Relaxed point defects in HgCd3Te4 (I-42m)

Each is one defect in a periodic cell, named by the atoms that it adds and removes. Nearby atoms may have rearranged, and its site needn't be the most stable one. Unless it was free, the lattice is the bulk crystal's, which may come from another functional.

One interstitial O atom (Cd24Hg8OTe32), relaxed in r2SCAN with the lattice free:
65
Lattice="-13.1202 -0.0197 -0.0294 -0.0197 -13.1574 -0.0339 -13.1104 -13.1431 13.1026" pbc="T T T"
Hg -13.133 -13.173 -0.059
Cd -9.844 -9.875 -0.045
Cd -3.271 -9.871 -0.013
Cd -9.842 -3.267 -0.014
Te -1.696 -5.074 1.469
Te -11.516 -14.823 1.607
Te -14.75 -11.51 1.613
Te -8.249 -11.535 1.614
Te -11.467 -8.228 1.602
Te -4.937 -8.238 1.607
Te -8.203 -4.926 1.612
Te -4.966 -1.659 1.578
Cd -13.105 -3.545 3.027
Cd -3.416 -13.09 3.15
Cd -6.596 -9.88 3.224
Cd -9.922 -13.164 3.287
Cd -13.106 -9.864 3.259
Cd -9.851 -6.56 3.252
Cd -3.324 -6.575 3.252
Cd -6.565 -3.303 3.265
Te -14.96 -15.079 4.47
Te -17.998 -18.039 4.846
Te -11.503 -18.071 4.859
Te -8.195 -14.775 4.867
Te -4.941 -11.478 4.896
Te -11.373 -11.368 4.909
Te -14.748 -8.188 4.864
Te -8.125 -8.135 4.864
O -13.398 -14.127 5.008
Cd -19.647 -19.674 6.464
Cd -13.122 -19.731 6.5
Hg -9.881 -16.363 6.505
Cd -6.572 -13.135 6.534
Hg -16.399 -9.819 6.49
Hg -9.727 -9.745 6.537
Hg -16.318 -16.38 6.583
Cd -12.922 -12.93 6.694
Te -18.057 -21.35 8.123
Te -8.217 -18.06 8.125
Te -11.477 -21.349 8.159
Te -14.726 -18.086 8.186
Te -18.05 -14.782 8.167
Te -11.449 -14.773 8.248
Te -21.291 -11.494 8.167
Te -14.801 -11.494 8.174
Cd -19.671 -23.012 9.77
Cd -22.947 -19.724 9.757
Cd -16.414 -19.728 9.779
Cd -19.705 -16.464 9.758
Cd -13.106 -16.435 9.844
Cd -16.417 -13.155 9.83
Cd -22.925 -13.138 9.817
Cd -13.1 -9.885 9.78
Te -24.601 -24.655 11.406
Te -18.036 -24.636 11.43
Te -21.325 -21.378 11.405
Te -14.777 -21.417 11.373
Te -24.557 -18.082 11.423
Te -18.054 -18.082 11.404
Te -21.307 -14.808 11.423
Te -14.757 -14.781 11.456
Hg -19.733 -26.277 13.024
Hg -13.07 -19.824 12.967
Hg -19.688 -19.733 13.059
Cd -16.418 -16.438 13.054
